Relaxed structures: Im-3m Li(110) on Im-3m Ta(110)

8 cells of Li(110) on 9 of Ta(110), with [1-1-2] along [1-15]; the film is strained by +0.6% and +0.6% in the plane and −0.4% along its normal. The learned potential PET-MAD placed the film on the substrate, for up to three pairs of terminations. DFT then relaxed up to 6 Å on each side of the interface, with the rest of the substrate held and the rest of the film rigid, and the same atoms of each slab alone.

The interface (Li40Ta45), relaxed in r2SCAN+rVV10:
85
Lattice="-2.8527 -8.0687 0 8.5581 0 0 0 0 34.56" pbc="T T F"
Ta -0.95 -5.382 6.639
Ta 1.902 -5.382 6.639
Ta 4.755 -5.382 6.639
Ta 0.951 -2.692 6.639
Ta 3.804 -2.692 6.639
Ta 6.657 -2.692 6.639
Ta 0.001 -0.003 6.639
Ta 2.853 -0.003 6.639
Ta 5.706 -0.003 6.639
Ta -1.902 -6.725 8.845
Ta 0.951 -6.725 8.845
Ta 3.804 -6.725 8.845
Ta 0 -4.035 8.845
Ta 2.853 -4.035 8.845
Ta 5.706 -4.035 8.845
Ta 1.902 -1.346 8.845
Ta 4.755 -1.346 8.845
Ta 7.608 -1.346 8.845
Ta -0.951 -5.379 11.209
Ta 1.902 -5.379 11.209
Ta 4.755 -5.379 11.209
Ta 0.951 -2.69 11.209
Ta 3.804 -2.69 11.209
Ta 6.656 -2.69 11.209
Ta 0 0 11.209
Ta 2.853 0 11.209
Ta 5.705 0 11.209
Ta -1.904 -6.727 13.497
Ta 0.946 -6.731 13.502
Ta 3.794 -6.716 13.495
Ta -0.003 -4.048 13.496
Ta 2.852 -4.034 13.511
Ta 5.707 -4.021 13.497
Ta 1.911 -1.351 13.495
Ta 4.76 -1.337 13.502
Ta 7.609 -1.341 13.497
Ta 0 -0.001 15.743
Ta 2.861 -8.028 15.769
Ta -0.977 -5.402 15.787
Ta 1.864 -5.37 15.802
Ta 4.747 -5.37 15.752
Ta 0.959 -2.698 15.75
Ta 3.844 -2.699 15.8
Ta 6.681 -2.668 15.787
Ta 2.844 -0.039 15.772
Li 0.578 -6.936 18.295
Li -2.203 -6.746 18.285
Li 3.406 -6.195 18.327
Li 0.089 -4.157 18.291
Li 5.594 -3.902 18.309
Li 2.307 -1.881 18.309
Li 7.907 -1.337 18.271
Li 5.131 -1.102 18.299
Li 4.346 -7.716 20.784
Li -1.288 -5.613 20.821
Li 1.59 -3.691 20.786
Li 7.218 -2.66 20.814
Li 1.509 -0.558 20.794
Li 1.543 -6.726 20.918
Li 4.398 -4.7 20.87
Li 4.344 -1.67 20.915
Li 0.111 -7.71 23.219
Li 5.816 -6.701 23.219
Li 2.964 -5.692 23.219
Li 0.111 -4.684 23.219
Li 5.816 -3.675 23.219
Li 2.964 -2.667 23.219
Li 0.111 -1.658 23.219
Li 5.816 -0.649 23.219
Li 4.397 -7.716 25.628
Li 1.544 -6.707 25.628
Li -1.309 -5.699 25.628
Li 4.397 -4.69 25.628
Li 1.544 -3.682 25.628
Li 7.25 -2.673 25.628
Li 4.397 -1.665 25.628
Li 1.544 -0.656 25.628
Li 0.111 -7.71 27.984
Li 5.817 -6.702 27.984
Li 2.964 -5.693 27.984
Li 0.111 -4.684 27.984
Li 5.817 -3.676 27.984
Li 2.964 -2.667 27.984
Li 0.111 -1.659 27.984
Li 5.817 -0.65 27.984

The strained slab of Im-3m Li(110) alone (Li40), relaxed in r2SCAN+rVV10:
40
Lattice="-2.8527 -8.0687 0 8.5581 0 0 0 0 23.04" pbc="T T F"
Li 0.113 -7.718 6.758
Li 5.818 -6.71 6.758
Li 2.965 -5.701 6.758
Li 0.113 -4.692 6.758
Li 5.818 -3.684 6.758
Li 2.965 -2.675 6.758
Li 0.113 -1.667 6.758
Li 5.818 -0.658 6.758
Li 4.397 -7.722 9.113
Li 1.544 -6.713 9.113
Li -1.309 -5.705 9.113
Li 4.397 -4.696 9.113
Li 1.544 -3.688 9.113
Li 7.249 -2.679 9.113
Li 4.397 -1.671 9.113
Li 1.544 -0.662 9.113
Li 0.113 -7.719 11.517
Li 5.818 -6.71 11.517
Li 2.966 -5.702 11.517
Li 0.113 -4.693 11.517
Li 5.819 -3.685 11.517
Li 2.966 -2.676 11.517
Li 0.113 -1.667 11.517
Li 5.819 -0.659 11.517
Li 4.399 -7.725 13.926
Li 1.546 -6.717 13.926
Li -1.307 -5.708 13.926
Li 4.399 -4.7 13.926
Li 1.546 -3.691 13.926
Li 7.252 -2.682 13.926
Li 4.399 -1.674 13.926
Li 1.546 -0.665 13.926
Li 0.113 -7.72 16.282
Li 5.819 -6.711 16.282
Li 2.966 -5.702 16.282
Li 0.114 -4.694 16.282
Li 5.819 -3.685 16.282
Li 2.966 -2.677 16.282
Li 0.113 -1.668 16.282
Li 5.819 -0.659 16.282
